Relaxed surfaces of Bi3ScS6 (Ia-3)

Miller indices refer to the conventional cell with roughly a = 12.8 Å. A slab's termination, or an adsorbate's site, needn't be the most stable one. Unless it was free, the lattice is the bulk crystal's, which may come from another functional.

A (111) slab (36 Bi, 72 S and 12 Sc atoms), relaxed in r2SCAN+rVV10:
120
Lattice="18.0238 0 0 9.0119 15.6091 0 0 0 24.9901" pbc="T T F"
S 17.841 2.196 7.338
S 25.225 14.353 7.338
S 11.005 14.669 7.338
S 4.359 2.147 7.642
S 13.985 2.701 7.642
S 8.692 10.761 7.642
S 8.68 2.483 8.109
S 11.534 6.276 8.109
S 6.822 6.851 8.109
S 15.251 6.008 8.336
S 23.219 10.204 8.336
S 15.602 15.006 8.336
Bi 14.229 0.166 8.47
Bi 2.041 3.204 8.47
Bi 10.766 12.24 8.47
Bi 11.117 3.312 8.599
Bi 6.322 4.325 8.599
Bi 9.597 7.972 8.599
Sc 0 0 8.663
Bi 16.075 3.421 9.047
Bi 25.048 12.211 9.047
Bi 12.949 15.586 9.047
Sc 8.852 0.173 9.135
Sc 13.448 7.58 9.135
Sc 4.735 7.857 9.135
Bi 17.341 7.298 9.168
S 20.28 8.552 9.229
S 15.29 9.379 9.229
Bi 21.057 11.368 9.168
Bi 15.674 12.552 9.168
S 18.501 13.287 9.229
S 11.378 0.804 9.566
S 4.019 5.353 9.566
S 11.638 9.452 9.566
S 18.442 4.971 9.996
S 13.108 12.762 9.996
S 22.522 13.485 9.996
S 16.019 0.834 10.233
S 1.724 1.319 10.233
S 9.292 13.456 10.233
S 7.141 4.098 11.088
S 10.905 4.135 11.088
S 8.99 7.376 11.088
S 8.42 0.111 11.574
S 13.718 7.237 11.574
S 4.898 8.262 11.574
S 17.46 7.654 11.766
S 20.689 11.293 11.766
S 15.923 12.271 11.766
S 15.641 4.351 11.942
Bi 20.178 8.484 11.917
Bi 15.282 9.502 11.917
S 24.459 11.369 11.942
Bi 18.612 13.233 11.917
S 13.972 15.497 11.942
Bi 10.757 1.441 12.098
Bi 4.882 5.573 12.098
Bi 11.398 8.595 12.098
Sc 9.012 5.203 12.495
Sc 18.024 5.203 12.495
Sc 13.518 13.008 12.495
Sc 22.53 13.008 12.495
Bi 6.626 1.811 12.892
Bi 13.142 4.833 12.892
Bi 7.267 8.965 12.892
S 20.407 6.055 13.048
S 13.064 10.518 13.048
S 20.601 14.646 13.048
Bi 2.742 0.904 13.073
Bi 15.87 1.922 13.073
Bi 8.424 12.782 13.073
S 18.588 2.752 13.224
S 11.113 13.745 13.224
S 24.37 14.722 13.224
S 13.126 2.144 13.416
S 4.306 3.169 13.416
S 9.604 10.296 13.416
S 9.034 3.03 13.902
S 7.119 6.271 13.902
S 10.883 6.308 13.902
S 16.3 9.087 14.757
S 20.028 9.572 14.757
S 17.744 12.559 14.757
S 17.606 5.435 14.994
S 22.538 12.53 14.994
S 13.928 13.254 14.994
S 6.385 0.954 15.424
S 14.005 5.053 15.424
S 6.646 9.602 15.424
S 2.734 1.027 15.761
S 15.767 1.854 15.761
Bi 18.707 3.108 15.822
S 8.535 12.728 15.761
Bi 11.362 13.463 15.822
Bi 24.002 14.647 15.822
Sc 13.288 2.549 15.855
Sc 4.576 2.826 15.855
Bi 19.973 6.985 15.943
Sc 9.172 10.233 15.855
Bi 14.087 10.429 15.943
Bi 20.012 13.804 15.943
Sc 18.024 10.406 16.327
Bi 8.427 2.434 16.391
Bi 11.702 6.081 16.391
Bi 6.907 7.094 16.391
Bi 15.983 7.202 16.52
Bi 21.819 10.241 16.52
Bi 16.27 13.775 16.52
S 12.829 0.202 16.654
S 2.773 4.398 16.654
S 11.434 11.009 16.654
S 11.202 3.555 16.881
S 6.49 4.131 16.881
S 9.344 7.924 16.881
S 22.063 7.705 17.348
S 13.665 8.259 17.348
S 18.344 15.254 17.348
S 18.206 8.21 17.652
S 16.031 11.346 17.652
S 19.835 11.662 17.652

A (110) slab (24 Bi, 48 S and 8 Sc atoms), relaxed in r2SCAN+rVV10 with the first 40 atoms held:
80
Lattice="11.0373 0 0 -3.6791 10.4061 0 0 0 31.6724" pbc="T T F"
Bi -1.443 8.825 11.956
S 7.832 4.027 12.065
S -0.474 6.241 12.145
S 4.996 6.927 12.301
Bi 9.594 1.861 12.441
Bi 2.236 7.064 12.441
S 1.187 9.621 12.581
S 2.362 4.235 12.738
S 1.187 0.922 12.817
Bi 5.122 4.182 12.927
Bi 8.802 5.483 14.209
S 4.866 10.27 14.178
S 8.061 8.149 14.258
S 4.381 2.051 14.615
Sc 1.84 2.602 14.694
Sc 5.519 7.805 14.694
S -0.702 3.152 14.774
S 2.977 7.461 15.131
S 6.172 5.339 15.21
Bi 2.236 10.126 15.18
Bi 9.594 1.021 16.462
S 2.493 4.281 16.571
S 1.317 0.968 16.651
S -1.187 5.989 16.807
Bi 5.122 3.342 16.947
Bi -2.236 8.545 16.947
S 6.042 8.682 17.087
S 0.474 9.369 17.244
S 6.885 1.176 17.323
Bi 1.443 6.784 17.432
Bi 1.443 2.882 18.715
S 6.656 4.997 18.684
S 9.721 2.692 18.764
S 3.205 8.193 19.121
Sc 5.519 0 19.2
Sc -1.84 5.203 19.2
S 4.153 2.213 19.28
S -2.362 7.714 19.637
S 0.702 5.409 19.716
Bi 5.915 7.524 19.685
S 6.142 0.619 7.714
Bi 2.234 6.217 7.678
S 6.331 9.495 7.65
S 4.943 6.077 7.833
Bi -2.065 8.367 8.104
Bi 5.246 3.368 8.17
S 2.25 3.781 8.23
S -0.546 6.223 8.262
Bi 8.594 1.357 8.425
S 7.737 4.02 8.387
Bi 5.246 8.059 9.546
S -0.774 10.161 9.558
S 2.339 7.819 9.757
Sc 1.824 10.385 10.04
S -0.497 2.918 10.137
Sc 9.233 5.099 10.134
S 7.86 7.379 10.207
S 4.972 2.457 10.607
S 7.975 0.266 10.704
Bi 2.096 2.475 10.682
Bi 5.818 3.437 20.973
S 1.238 1.446 21.099
S 6.871 0.992 21.168
S 0.431 9.349 21.2
Bi 9.562 1.839 21.396
Bi 2.24 7.145 21.629
S 8.65 4.45 21.661
S 4.743 6.025 21.724
S 6.04 9.443 21.712
Bi -2.369 9.06 22.281
S 4.235 2.838 23.098
Bi 4.86 0.293 23.303
Sc 1.734 2.399 23.28
S 1.288 4.945 23.348
Sc 5.408 7.729 23.342
S 3.107 8.353 23.846
Bi -1.15 4.689 23.946
S 7.739 7.272 23.972
S -0.737 2.143 24.09
S 2.377 0.164 24.322

A (332) slab (48 Bi, 96 S and 16 Sc atoms), relaxed in r2SCAN+rVV10 with the first 52 atoms held:
160
Lattice="18.0238 0 0 0 21.1348 0 0 0 26.5795" pbc="T T F"
S 15.631 17.366 11.458
Bi 4.991 18.46 11.526
Bi 7.244 0.754 11.724
S 13.002 2.49 11.678
S 8.496 13.134 11.715
Sc 0 18.253 11.965
Sc 9.012 18.253 11.965
S 9.528 2.237 12.215
Bi 10.78 14.617 12.205
S 5.022 12.881 12.251
Bi 13.033 18.046 12.404
S 2.393 19.14 12.471
Bi 9.497 10.774 12.884
Bi 6.759 15.031 12.937
Bi 15.771 15.031 12.937
S 0.437 15.871 12.917
S 17.944 4.824 12.952
S 13.954 5.585 13.049
S 15.395 8.8 12.973
S 6.899 9.612 12.961
S 11.561 8.868 13.093
Bi 2.738 14.203 13.083
S 7.055 19.512 13.129
S 10.889 19.648 13.105
S 4.586 4.704 13.205
Sc 4.506 10.567 13.323
Sc 13.518 10.567 13.323
S 4.426 16.431 13.442
S 16.147 1.487 13.541
S 1.956 1.623 13.517
Bi 6.274 6.932 13.564
S 15.474 12.267 13.554
S 13.081 15.55 13.597
S 8.575 5.264 13.73
Bi 2.253 6.104 13.71
Bi 11.265 6.104 13.71
S 2.113 11.523 13.686
S 11.641 12.335 13.674
S 9.092 16.311 13.695
Bi 17.539 10.36 13.762
S 6.619 1.995 14.176
Bi 14.003 3.089 14.243
Bi 16.256 6.518 14.442
S 3.99 8.254 14.396
S 17.508 18.898 14.432
Sc 0 2.882 14.682
Sc 9.012 2.882 14.682
S 0.516 8.001 14.932
Bi 1.768 20.381 14.922
S 14.034 18.645 14.968
Bi 4.021 2.675 15.121
S 11.405 3.769 15.188
S 6.24 18.508 6.98
S 17.7 14.335 7.34
S 4.223 14.235 7.473
S 11.649 18.55 7.493
S 13.847 15.012 7.639
S 15.267 18.376 7.691
Bi 9.863 20.259 7.702
S 1.951 11.195 7.932
S 15.347 0.701 8.047
S 16.116 10.934 7.986
S 8.671 14.654 7.97
S 2.242 20.693 8.123
Bi 1.879 15.472 8.215
Sc 4.353 19.466 8.232
S 11.653 0.862 8.321
Bi 6.124 16.26 8.268
Sc 13.55 20.101 8.315
Bi 11.136 15.596 8.405
Bi 17.377 19.847 8.351
S 6.587 11.663 8.823
Bi 14.174 12.616 8.843
Bi 16.023 16.042 8.885
S 17.626 7.374 9.044
Sc 17.947 12.39 8.993
Bi 3.933 12.399 9.404
Sc 8.875 12.593 9.374
S 3.878 17.342 9.385
Bi 1.682 9.029 9.537
S 0.376 17.55 9.515
S 13.982 7.14 9.563
S 11.389 13.383 9.8
S 2.55 3.158 10.042
S 15.761 3.97 9.971
Bi 15.837 9.117 10.079
S 9.442 10.193 10.171
S 8.976 20.108 10.169
S 5.04 20.827 10.169
Bi 0.533 4.984 10.302
Bi 6.673 9.481 10.277
S 1.699 13.936 10.288
S 6.346 3.017 10.42
S 15.997 13.572 10.41
Bi 11.867 8.43 10.456
Bi 15.365 1.464 10.587
Bi 2.295 0.344 10.684
Sc 13.598 4.941 10.74
S 10.935 16.982 10.728
Sc 4.435 4.672 10.788
S 6.355 6.463 10.777
S 13.435 10.621 10.771
S 7.197 16.882 10.791
S 13.668 20.16 10.762
S 2.606 6.528 10.946
S 4.063 9.843 10.921
S 17.602 20.656 10.851
Bi 11.363 0.451 11.028
S 11.142 5.719 10.972
S 0.155 10.584 10.954
Bi 8.352 4.592 11.135
Bi 0.621 16.649 15.481
Bi 6.87 20.768 15.524
S 6.455 14.556 15.632
S 15.808 15.468 15.646
Bi 11.7 19.903 15.649
Bi 15.842 21.075 15.596
S 9.372 0.556 15.708
S 8.833 10.536 15.689
S 4.869 11.34 15.744
S 2.677 14.65 15.77
S 16.056 4.206 15.929
S 1.816 4.454 15.88
S 13.562 10.54 15.874
Sc 13.329 16.325 15.883
Sc 4.594 16.439 15.852
S 4.137 0.191 16.062
S 13.537 1.124 16.091
S 10.798 7.368 16.246
Bi 15.08 12.774 16.17
S 2.693 18.051 16.242
S 7.104 7.295 16.251
Bi 2.219 11.763 16.348
Bi 8.502 16.173 16.337
S 17.513 10.998 16.449
S 0.05 1.101 16.481
S 6.534 17.924 16.528
Bi 11.159 12.011 16.593
S 11.185 17.474 16.599
S 15.571 7.822 16.809
S 8.488 3.837 17.027
Bi 4.867 8.878 17.041
S 12.941 14.071 17.024
Bi 7.332 12.107 17.13
Sc 0.088 8.619 17.254
S 4.968 3.492 17.571
Sc 8.9 8.735 17.667
S 9.38 13.682 17.727
Bi 10.676 5.21 17.79
Bi 12.734 8.44 17.759
S 2.324 9.607 17.835
Bi 6.795 5.496 18.135
Bi 15.839 5.71 18.222
Bi 2.814 4.748 18.335
S 10.839 10.105 18.639
S 0.216 6.621 18.714
S 6.934 9.921 18.693
S 4.16 6.793 18.781
S 13.107 6.252 19.1
S 9.107 6.747 19.239

A (321) slab (36 Bi, 72 S and 12 Sc atoms), relaxed in r2SCAN+rVV10 with the first 48 atoms held:
120
Lattice="11.0373 0 0 -3.6791 27.5319 0 0 0 25.1305" pbc="T T F"
S -0.474 11.313 10.821
S 2.493 4.723 10.868
S -0.702 15.369 10.856
S 1.317 18.248 10.867
Bi -1.443 18.085 10.975
S 1.317 22.97 11.006
S 6.885 22.27 11.082
Bi -1.443 23.145 11.093
S 6.656 2.512 11.172
Sc 9.198 1.967 11.277
Sc 1.84 15.733 11.277
S 0.702 1.421 11.381
Bi 5.122 8.32 11.46
S 2.362 8.495 11.547
S 7.832 9.195 11.471
Bi 5.122 13.38 11.578
S 2.362 13.217 11.686
S 4.381 16.096 11.697
S 4.153 20.152 11.732
S 1.187 26.742 11.685
S 6.172 5.859 12.164
S 7.832 12.933 12.33
S -1.317 20.569 12.299
S 9.851 4.168 12.5
Bi 8.802 6.815 12.495
Bi 1.443 20.581 12.495
S 4.381 24.764 12.454
Bi -1.443 26.934 12.678
Bi 5.915 18.229 12.796
Sc 9.198 10.816 12.98
Sc 1.84 24.582 12.98
Bi 1.443 3.404 13.163
Bi 5.122 22.23 13.281
Bi 5.915 1.051 13.464
Bi -1.443 14.817 13.464
S 8.545 17.464 13.459
S -0.702 24.4 13.505
S -0.474 8.699 13.629
S 8.675 1.063 13.66
S 1.187 15.774 13.795
S 3.205 1.48 14.228
S 2.977 5.536 14.262
S 4.996 8.415 14.273
S 2.493 22.422 14.274
Bi 2.236 8.252 14.381
S 4.996 13.137 14.412
S -0.474 12.437 14.489
Bi 2.236 13.312 14.499
S 3.437 11.762 7.447
S 6.842 25.004 7.376
Bi 10.02 0.05 7.512
S 1.462 0.356 7.62
S 1.619 5.237 7.594
Bi 9.694 5.33 8.044
S 8.075 11.241 7.997
S 7.182 5.642 8.057
S 0.756 25.769 8.074
S 1.08 8.986 8.207
S -1.286 17.804 8.242
S 4.148 19.112 8.192
Sc -1.805 25.481 8.23
S 4.397 2.407 8.33
Sc 5.663 11.763 8.333
Bi 1.181 18.031 8.253
S -1.351 22.905 8.366
Bi 1.246 23.329 8.369
S 2.391 15.726 8.722
S 4.234 22.681 8.766
S 9.85 2.948 8.939
Bi 1.746 3.046 9.002
S 4.4 7.279 9.044
S 6.182 14.031 9.131
Bi 4.856 16.837 9.106
Bi 9.673 9.335 9.306
Bi 5.835 0.628 9.504
Sc 1.941 6.87 9.502
Bi 2.364 10.869 9.606
Bi 5.36 4.831 9.67
Sc 5.368 20.656 9.686
Bi 8.739 13.159 9.812
Bi 5.811 24.444 9.832
S 5.124 27.356 9.824
S -0.663 6.681 10.21
S 6.871 18.577 10.352
S 5.015 10.925 10.53
S -2.547 25.563 10.548
S 6.787 20.31 14.51
S -3.408 26.613 14.477
S 0.836 19.117 14.731
Bi 8.823 3.422 14.847
Sc 5.515 5.914 14.824
Sc -1.739 19.666 14.785
Bi 4.812 25.759 14.824
S 6.175 3.45 14.916
S 2.191 26.098 14.978
S 7.8 10.487 15.105
S 8.167 6.337 15.262
S 2.374 10.704 15.627
S 5.408 16.962 15.554
S 5.827 23.511 15.656
Bi -2.262 24.506 15.747
Bi 4.985 10.793 15.768
Sc 1.568 0.628 15.886
S 0.471 2.829 15.872
S 8.02 14.718 15.89
Bi 9.647 8.305 16.003
Bi 2.779 17.129 16.019
S -1.122 21.726 16.125
Sc 5.53 14.455 16.42
Bi 1.381 20.992 16.409
Bi 8.581 12.418 16.706
Bi 2.539 5.239 16.78
S 0.988 7.376 16.83
Bi 6.387 19.106 16.791
S -2.321 18.381 16.899
S 3.082 14.666 16.99
S 4.804 6.231 17.181
S -1.285 26.327 17.269
S 2.926 19.033 17.705
S 6.109 12.468 17.797
